Relaxed structures from a DFT study of the perfect screw dislocation in Ge (Fd-3m)

They can include metastable forms and reference structures, such as a clean host or a free molecule. Learned potentials proposed many of the starting structures, and made any amorphous part.

A clean dipole's atoms and cell (Ge576), relaxed in r2SCAN:
576
Lattice="21.3296 -19.7092 2.2927 20.7118 19.7092 -1.9422 0 0 16.0607" pbc="T T T"
Ge 30.191 10.252 -0.785
Ge 13.854 9.358 -0.689
Ge 13.824 6.893 -0.616
Ge 27.855 9.481 -0.58
Ge 16.181 10.195 -0.496
Ge 16.185 12.66 -0.485
Ge 25.501 13.593 -0.457
Ge 25.549 6.196 -0.356
Ge 20.874 9.445 -0.383
Ge 23.193 10.289 -0.409
Ge 23.179 12.751 -0.386
Ge 18.502 13.502 -0.381
Ge 18.59 6.129 -0.314
Ge 20.898 6.987 -0.297
Ge 18.478 15.964 -0.271
Ge 25.572 3.74 -0.173
Ge 20.787 16.818 -0.233
Ge 23.266 2.891 -0.051
Ge 5.851 0.461 0.045
Ge 18.739 3.681 -0.02
Ge 20.723 19.276 -0.013
Ge 16.479 2.824 0.06
Ge 23.325 0.432 0.18
Ge 5.744 2.917 0.232
Ge 21.026 -0.428 0.251
Ge 16.512 0.352 0.296
Ge 40.862 0.392 0.328
Ge 8.08 3.717 0.413
Ge 21.09 -2.884 0.513
Ge 14.296 -0.624 0.471
Ge 25.78 -3.66 0.648
Ge 30.106 0.55 0.55
Ge 8.009 6.187 0.578
Ge 14.169 -3.046 0.681
Ge 36.114 3.617 0.683
Ge 28.099 -2.813 0.795
Ge 33.798 2.753 0.795
Ge 10.347 6.944 0.778
Ge 11.834 -6.298 0.927
Ge 11.84 -3.876 0.857
Ge 10.354 9.426 0.852
Ge 30.486 -6.935 1.093
Ge 31.38 6.969 1.119
Ge 9.479 -6.995 1.216
Ge 31.379 9.432 1.178
Ge 12.681 10.195 1.254
Ge 29.025 6.278 1.437
Ge 32.81 -6.167 1.517
Ge 7.08 -2.785 1.507
Ge 29.03 3.859 1.54
Ge 15.057 6.085 1.505
Ge 17.367 9.396 1.543
Ge 26.696 10.292 1.471
Ge 26.688 12.762 1.508
Ge 15.009 13.479 1.501
Ge 32.816 -3.688 1.621
Ge 4.76 -3.647 1.606
Ge 17.378 6.935 1.637
Ge 24.367 9.475 1.59
Ge 19.686 10.241 1.613
Ge 19.674 12.7 1.629
Ge 21.99 13.544 1.638
Ge 13.016 2.707 1.677
Ge 22.072 6.166 1.73
Ge 24.386 7.015 1.656
Ge 10.812 -0.563 1.844
Ge 26.754 2.92 1.831
Ge 21.956 16.002 1.752
Ge 35.152 -2.946 1.906
Ge 2.297 0.425 1.957
Ge 19.825 2.85 2.045
Ge 15.239 3.649 1.985
Ge 22.122 3.709 1.959
Ge 6.989 -0.336 2.092
Ge 35.028 -0.495 2.175
Ge 24.415 -0.4 2.247
Ge 26.672 0.456 2.159
Ge 4.512 3.742 2.225
Ge 17.605 -0.471 2.347
Ge 13.041 0.319 2.325
Ge 19.902 0.391 2.268
Ge 37.348 0.365 2.296
Ge 20.062 -16.859 2.492
Ge 22.358 -16 2.498
Ge 22.267 -3.708 2.55
Ge 22.346 -13.54 2.636
Ge 17.626 -2.929 2.555
Ge 24.571 -2.847 2.588
Ge 37.294 2.817 2.644
Ge 9.14 3.045 2.566
Ge 17.684 -12.783 2.683
Ge 24.657 -12.687 2.692
Ge 17.672 -10.321 2.74
Ge 24.653 -10.225 2.743
Ge 19.991 -9.476 2.699
Ge 19.98 -7.016 2.671
Ge 22.294 -6.167 2.675
Ge 15.32 -3.785 2.702
Ge 15.362 -13.622 2.767
Ge 26.977 -6.908 2.833
Ge 15.324 -6.237 2.78
Ge 10.64 -2.886 2.797
Ge 13.002 -9.503 2.921
Ge 26.964 -9.365 2.869
Ge 12.998 -7.05 2.93
Ge 29.34 -3.628 2.934
Ge 32.585 3.636 2.926
Ge 11.505 6.264 2.905
Ge 29.311 -6.092 3.028
Ge 9.101 0.643 3.038
Ge 32.574 6.107 3.051
Ge 30.138 0.595 3.192
Ge 11.388 3.851 3.206
Ge 30.197 10.27 3.235
Ge 8.31 -6.133 3.283
Ge 13.863 9.392 3.34
Ge 8.318 -3.655 3.377
Ge 13.857 6.921 3.433
Ge 34.021 -7.058 3.534
Ge 30.233 3.005 3.468
Ge 27.875 7.023 3.504
Ge 27.865 9.483 3.466
Ge 16.19 10.208 3.524
Ge 16.182 12.669 3.532
Ge 25.495 13.578 3.546
Ge 31.655 -2.889 3.642
Ge 20.864 9.433 3.629
Ge 23.184 10.277 3.604
Ge 23.174 12.738 3.626
Ge 18.498 13.513 3.636
Ge 3.55 -2.852 3.662
Ge 18.566 6.119 3.691
Ge 25.555 6.203 3.667
Ge 20.884 6.972 3.712
Ge 18.474 15.975 3.749
Ge 25.6 3.746 3.835
Ge 20.782 16.823 3.787
Ge 36.328 -3.768 3.916
Ge 38.638 -2.924 4.039
Ge 3.388 -0.405 3.963
Ge 5.649 0.446 4.037
Ge 23.308 2.891 3.969
Ge 18.596 3.668 4.006
Ge 20.697 19.28 4.03
Ge 28.004 -0.337 4.115
Ge 16.273 2.801 4.103
Ge 23.335 0.435 4.247
Ge 5.602 2.92 4.24
Ge 38.582 -0.463 4.253
Ge 21.057 -0.435 4.298
Ge 16.371 0.348 4.309
Ge 34.009 0.364 4.305
Ge 40.886 0.39 4.312
Ge 7.823 3.894 4.427
Ge 23.547 -16.825 4.459
Ge 18.896 -16.044 4.539
Ge 21.106 -2.891 4.533
Ge 14.037 -0.448 4.477
Ge 18.799 -3.749 4.568
Ge 31.787 -0.566 4.582
Ge 7.96 6.317 4.599
Ge 18.86 -13.582 4.673
Ge 25.832 -13.508 4.691
Ge 21.176 -12.735 4.657
Ge 21.165 -10.273 4.709
Ge 23.482 -9.423 4.742
Ge 23.476 -6.96 4.708
Ge 18.815 -6.208 4.676
Ge 25.771 -3.639 4.661
Ge 14.118 -2.917 4.686
Ge 36.102 3.639 4.711
Ge 14.191 -12.8 4.82
Ge 28.141 -12.659 4.837
Ge 16.505 -9.518 4.768
Ge 16.505 -7.064 4.756
Ge 25.795 -6.106 4.799
Ge 11.784 -3.685 4.842
Ge 28.086 -2.769 4.785
Ge 33.785 2.796 4.843
Ge 10.293 7.139 4.823
Ge 14.182 -10.343 4.882
Ge 28.144 -10.204 4.883
Ge 11.796 -6.169 4.932
Ge 10.317 9.559 4.88
Ge 30.477 -9.416 5.088
Ge 30.495 -6.959 5.084
Ge 31.387 6.95 5.123
Ge 9.476 -6.97 5.241
Ge 31.376 9.419 5.187
Ge 12.673 10.227 5.292
Ge 32.853 -6.296 5.514
Ge 7.086 -2.825 5.49
Ge 15.066 6.042 5.545
Ge 29.071 6.152 5.468
Ge 26.678 10.316 5.484
Ge 26.671 12.773 5.526
Ge 15.013 13.487 5.525
Ge 32.87 -3.877 5.593
Ge 4.764 -3.669 5.607
Ge 29.086 3.673 5.601
Ge 17.366 9.384 5.562
Ge 24.361 9.474 5.605
Ge 19.687 10.235 5.628
Ge 19.677 12.699 5.64
Ge 9.113 0.562 5.674
Ge 22.062 6.169 5.741
Ge 17.384 6.916 5.659
Ge 24.375 7.014 5.67
Ge 21.997 13.548 5.65
Ge 11.315 3.823 5.839
Ge 21.969 16.01 5.762
Ge 35.153 -2.948 5.918
Ge 26.755 2.925 5.856
Ge 22.125 3.713 5.94
Ge 6.891 -0.384 5.961
Ge 2.288 0.425 6.024
Ge 19.833 2.849 6.005
Ge 26.873 0.477 6.143
Ge 15.138 3.6 6.143
Ge 35.227 -0.483 6.224
Ge 19.866 0.391 6.245
Ge 17.585 -0.477 6.315
Ge 24.557 -0.39 6.257
Ge 37.488 0.365 6.318
Ge 9.074 2.955 6.294
Ge 4.516 3.74 6.292
Ge 20.091 -16.862 6.501
Ge 22.4 -16.012 6.51
Ge 22.357 -13.55 6.648
Ge 22.278 -3.697 6.574
Ge 17.619 -2.933 6.551
Ge 24.589 -2.837 6.616
Ge 12.989 0.223 6.628
Ge 37.314 2.813 6.644
Ge 17.685 -12.772 6.708
Ge 24.669 -12.701 6.705
Ge 19.991 -9.467 6.718
Ge 19.984 -7.007 6.692
Ge 22.3 -6.157 6.696
Ge 15.311 -3.785 6.667
Ge 15.365 -13.608 6.795
Ge 17.674 -10.312 6.765
Ge 24.66 -10.24 6.758
Ge 26.974 -6.942 6.843
Ge 15.321 -6.241 6.755
Ge 11.497 6.148 6.775
Ge 12.997 -9.506 6.906
Ge 26.981 -9.406 6.881
Ge 12.991 -7.044 6.894
Ge 29.303 -3.657 6.916
Ge 29.302 -6.128 7.031
Ge 10.636 -2.997 6.956
Ge 32.551 3.634 6.975
Ge 13.018 2.629 7.073
Ge 32.553 6.111 7.076
Ge 10.737 -0.58 7.239
Ge 31.76 -0.62 7.224
Ge 30.191 10.252 7.245
Ge 8.289 -6.131 7.308
Ge 13.854 9.358 7.341
Ge 8.282 -3.66 7.423
Ge 13.823 6.893 7.415
Ge 31.655 -3.029 7.509
Ge 27.862 7.03 7.468
Ge 27.855 9.481 7.45
Ge 16.181 10.195 7.534
Ge 16.185 12.66 7.545
Ge 34.019 -7.026 7.599
Ge 30.242 2.873 7.631
Ge 20.874 9.445 7.648
Ge 23.193 10.289 7.621
Ge 23.179 12.751 7.644
Ge 18.502 13.502 7.649
Ge 25.501 13.593 7.573
Ge 3.575 -2.852 7.669
Ge 18.59 6.129 7.716
Ge 25.549 6.196 7.674
Ge 20.897 6.987 7.733
Ge 18.479 15.964 7.759
Ge 20.787 16.818 7.797
Ge 36.326 -3.764 7.929
Ge 25.572 3.74 7.857
Ge 3.526 -0.398 7.982
Ge 23.266 2.891 7.979
Ge 18.739 3.681 8.011
Ge 20.723 19.276 8.017
Ge 38.632 -2.92 8.065
Ge 5.851 0.461 8.076
Ge 16.479 2.824 8.091
Ge 33.889 0.314 8.17
Ge 23.324 0.433 8.211
Ge 38.578 -0.465 8.321
Ge 21.026 -0.428 8.281
Ge 27.891 -0.386 8.274
Ge 16.512 0.353 8.327
Ge 5.744 2.917 8.262
Ge 40.862 0.393 8.358
Ge 8.08 3.717 8.443
Ge 23.544 -16.824 8.518
Ge 18.906 -16.042 8.541
Ge 21.09 -2.884 8.544
Ge 14.296 -0.624 8.501
Ge 18.783 -3.741 8.581
Ge 30.106 0.55 8.58
Ge 8.009 6.188 8.608
Ge 18.87 -13.584 8.683
Ge 25.831 -13.507 8.725
Ge 21.182 -12.735 8.666
Ge 21.168 -10.276 8.719
Ge 23.477 -6.968 8.721
Ge 18.803 -6.2 8.691
Ge 25.78 -3.66 8.678
Ge 14.169 -3.046 8.711
Ge 36.114 3.617 8.713
Ge 14.175 -12.787 8.84
Ge 16.493 -9.497 8.786
Ge 23.483 -9.428 8.751
Ge 16.482 -7.033 8.771
Ge 25.794 -6.12 8.81
Ge 28.099 -2.813 8.825
Ge 33.797 2.753 8.826
Ge 10.348 6.944 8.808
Ge 28.138 -12.651 8.901
Ge 14.165 -10.316 8.898
Ge 28.146 -10.195 8.939
Ge 11.84 -3.876 8.887
Ge 10.354 9.426 8.883
Ge 11.834 -6.298 8.958
Ge 30.486 -6.936 9.123
Ge 31.38 6.969 9.149
Ge 30.476 -9.392 9.155
Ge 9.479 -6.995 9.246
Ge 31.379 9.432 9.208
Ge 12.681 10.195 9.285
Ge 32.81 -6.168 9.547
Ge 7.08 -2.784 9.537
Ge 15.057 6.085 9.535
Ge 29.025 6.279 9.468
Ge 26.696 10.292 9.502
Ge 26.688 12.762 9.538
Ge 15.009 13.479 9.531
Ge 4.76 -3.647 9.636
Ge 29.03 3.859 9.57
Ge 17.367 9.396 9.573
Ge 24.367 9.475 9.621
Ge 19.686 10.241 9.643
Ge 32.816 -3.689 9.651
Ge 13.016 2.707 9.707
Ge 17.378 6.935 9.667
Ge 24.385 7.015 9.686
Ge 19.674 12.7 9.66
Ge 21.99 13.544 9.668
Ge 22.072 6.166 9.761
Ge 21.956 16.002 9.782
Ge 35.152 -2.946 9.936
Ge 10.813 -0.563 9.875
Ge 26.754 2.92 9.861
Ge 2.297 0.425 9.988
Ge 15.239 3.649 10.015
Ge 22.122 3.709 9.989
Ge 6.989 -0.336 10.122
Ge 19.825 2.85 10.075
Ge 35.029 -0.495 10.206
Ge 26.672 0.456 10.189
Ge 24.415 -0.4 10.277
Ge 19.901 0.391 10.298
Ge 37.349 0.365 10.326
Ge 4.512 3.742 10.255
Ge 17.605 -0.471 10.378
Ge 13.041 0.319 10.355
Ge 20.062 -16.859 10.523
Ge 22.358 -16 10.528
Ge 22.267 -3.708 10.58
Ge 17.626 -2.929 10.585
Ge 24.571 -2.847 10.619
Ge 9.14 3.046 10.596
Ge 22.346 -13.54 10.666
Ge 17.684 -12.783 10.714
Ge 24.657 -12.687 10.723
Ge 19.99 -9.476 10.729
Ge 19.98 -7.016 10.701
Ge 22.294 -6.167 10.705
Ge 15.32 -3.785 10.732
Ge 37.295 2.817 10.675
Ge 15.362 -13.622 10.797
Ge 17.672 -10.321 10.77
Ge 24.653 -10.225 10.774
Ge 15.324 -6.237 10.81
Ge 10.641 -2.886 10.828
Ge 26.964 -9.365 10.899
Ge 26.977 -6.908 10.863
Ge 11.505 6.264 10.935
Ge 13.002 -9.503 10.952
Ge 12.998 -7.05 10.96
Ge 29.34 -3.628 10.964
Ge 32.585 3.636 10.957
Ge 29.311 -6.092 11.059
Ge 9.101 0.643 11.068
Ge 32.574 6.107 11.081
Ge 30.139 0.595 11.222
Ge 11.388 3.851 11.236
Ge 8.31 -6.133 11.313
Ge 30.197 10.27 11.266
Ge 8.318 -3.655 11.407
Ge 13.863 9.392 11.37
Ge 30.233 3.005 11.499
Ge 13.857 6.92 11.463
Ge 27.875 7.023 11.534
Ge 27.865 9.483 11.496
Ge 34.021 -7.058 11.564
Ge 16.19 10.208 11.555
Ge 23.184 10.277 11.635
Ge 16.182 12.669 11.562
Ge 25.495 13.578 11.576
Ge 3.55 -2.852 11.693
Ge 31.655 -2.889 11.672
Ge 18.566 6.119 11.722
Ge 25.554 6.203 11.697
Ge 20.884 6.972 11.743
Ge 20.864 9.433 11.659
Ge 23.174 12.738 11.656
Ge 18.499 13.513 11.666
Ge 18.474 15.975 11.78
Ge 20.782 16.823 11.818
Ge 36.328 -3.768 11.947
Ge 25.6 3.746 11.865
Ge 3.388 -0.405 11.994
Ge 23.308 2.891 11.999
Ge 18.596 3.668 12.037
Ge 38.638 -2.924 12.07
Ge 28.005 -0.337 12.144
Ge 5.649 0.446 12.067
Ge 16.273 2.801 12.133
Ge 20.696 19.28 12.06
Ge 38.582 -0.463 12.283
Ge 21.057 -0.435 12.328
Ge 16.372 0.348 12.339
Ge 23.335 0.435 12.278
Ge 34.009 0.364 12.335
Ge 40.886 0.39 12.342
Ge 5.602 2.92 12.271
Ge 23.547 -16.825 12.49
Ge 14.037 -0.449 12.508
Ge 7.823 3.894 12.457
Ge 18.896 -16.044 12.569
Ge 18.8 -3.749 12.598
Ge 21.106 -2.891 12.563
Ge 31.788 -0.566 12.612
Ge 7.961 6.317 12.63
Ge 18.86 -13.582 12.703
Ge 25.832 -13.508 12.721
Ge 21.176 -12.735 12.688
Ge 21.165 -10.273 12.739
Ge 23.476 -6.96 12.738
Ge 18.815 -6.208 12.706
Ge 25.771 -3.639 12.691
Ge 14.118 -2.918 12.716
Ge 36.102 3.639 12.741
Ge 16.505 -9.518 12.799
Ge 23.482 -9.423 12.772
Ge 16.505 -7.065 12.787
Ge 25.795 -6.106 12.83
Ge 28.087 -2.769 12.815
Ge 14.191 -12.8 12.85
Ge 28.141 -12.659 12.867
Ge 14.182 -10.343 12.912
Ge 28.144 -10.204 12.913
Ge 11.785 -3.686 12.873
Ge 33.785 2.796 12.873
Ge 10.293 7.139 12.854
Ge 10.317 9.559 12.91
Ge 11.796 -6.169 12.963
Ge 30.477 -9.416 13.119
Ge 30.495 -6.959 13.115
Ge 31.387 6.95 13.154
Ge 31.376 9.419 13.217
Ge 9.476 -6.971 13.271
Ge 12.673 10.227 13.323
Ge 32.853 -6.296 13.544
Ge 7.086 -2.825 13.521
Ge 29.071 6.152 13.498
Ge 26.678 10.316 13.515
Ge 32.871 -3.877 13.623
Ge 4.764 -3.669 13.638
Ge 29.086 3.673 13.631
Ge 15.067 6.042 13.575
Ge 17.366 9.384 13.592
Ge 24.361 9.474 13.635
Ge 26.671 12.773 13.557
Ge 15.013 13.487 13.556
Ge 9.113 0.562 13.705
Ge 17.384 6.916 13.689
Ge 24.375 7.014 13.701
Ge 19.687 10.235 13.658
Ge 19.677 12.699 13.67
Ge 21.997 13.547 13.681
Ge 22.062 6.169 13.771
Ge 21.969 16.01 13.793
Ge 35.153 -2.948 13.949
Ge 26.755 2.925 13.886
Ge 11.314 3.824 13.871
Ge 6.891 -0.384 13.992
Ge 19.833 2.849 14.035
Ge 22.125 3.713 13.97
Ge 2.288 0.425 14.055
Ge 26.874 0.477 14.173
Ge 15.138 3.6 14.173
Ge 17.585 -0.477 14.345
Ge 35.227 -0.483 14.255
Ge 24.557 -0.39 14.287
Ge 19.867 0.391 14.276
Ge 37.488 0.365 14.349
Ge 9.073 2.955 14.324
Ge 4.516 3.74 14.322
Ge 20.091 -16.862 14.531
Ge 22.4 -16.012 14.54
Ge 22.278 -3.696 14.604
Ge 17.619 -2.933 14.582
Ge 24.589 -2.836 14.646
Ge 22.357 -13.55 14.679
Ge 17.685 -12.772 14.738
Ge 24.669 -12.701 14.736
Ge 19.991 -9.467 14.749
Ge 19.984 -7.007 14.723
Ge 22.3 -6.157 14.726
Ge 15.311 -3.785 14.697
Ge 12.989 0.223 14.658
Ge 37.314 2.813 14.674
Ge 15.365 -13.608 14.826
Ge 17.674 -10.312 14.796
Ge 24.66 -10.24 14.788
Ge 15.321 -6.241 14.785
Ge 11.497 6.148 14.806
Ge 12.997 -9.506 14.936
Ge 26.981 -9.406 14.911
Ge 12.991 -7.045 14.925
Ge 26.974 -6.942 14.873
Ge 29.303 -3.657 14.946
Ge 10.636 -2.997 14.986
Ge 32.551 3.634 15.005
Ge 29.302 -6.128 15.062
Ge 13.018 2.628 15.103
Ge 32.553 6.111 15.107
Ge 8.289 -6.132 15.338
Ge 10.737 -0.58 15.269
Ge 31.76 -0.62 15.254
Ge 8.282 -3.66 15.454
Ge 31.655 -3.029 15.54
Ge 27.862 7.029 15.498
Ge 34.019 -7.026 15.63
Ge 3.575 -2.852 15.699
Ge 30.242 2.873 15.661
Ge 36.326 -3.764 15.959
Ge 3.525 -0.398 16.012
Ge 38.632 -2.92 16.095
Ge 33.888 0.314 16.201
Ge 27.891 -0.386 16.305
Ge 38.578 -0.465 16.351
Ge 23.544 -16.824 16.548
Ge 18.906 -16.042 16.571
Ge 18.783 -3.741 16.611
Ge 18.871 -13.584 16.713
Ge 21.182 -12.735 16.696
Ge 21.168 -10.276 16.749
Ge 18.803 -6.2 16.722
Ge 25.831 -13.507 16.755
Ge 16.493 -9.497 16.816
Ge 23.483 -9.428 16.781
Ge 16.482 -7.033 16.802
Ge 23.477 -6.968 16.752
Ge 25.794 -6.12 16.84
Ge 14.175 -12.787 16.871
Ge 28.138 -12.651 16.932
Ge 14.165 -10.316 16.928
Ge 28.146 -10.195 16.97
Ge 30.476 -9.392 17.185
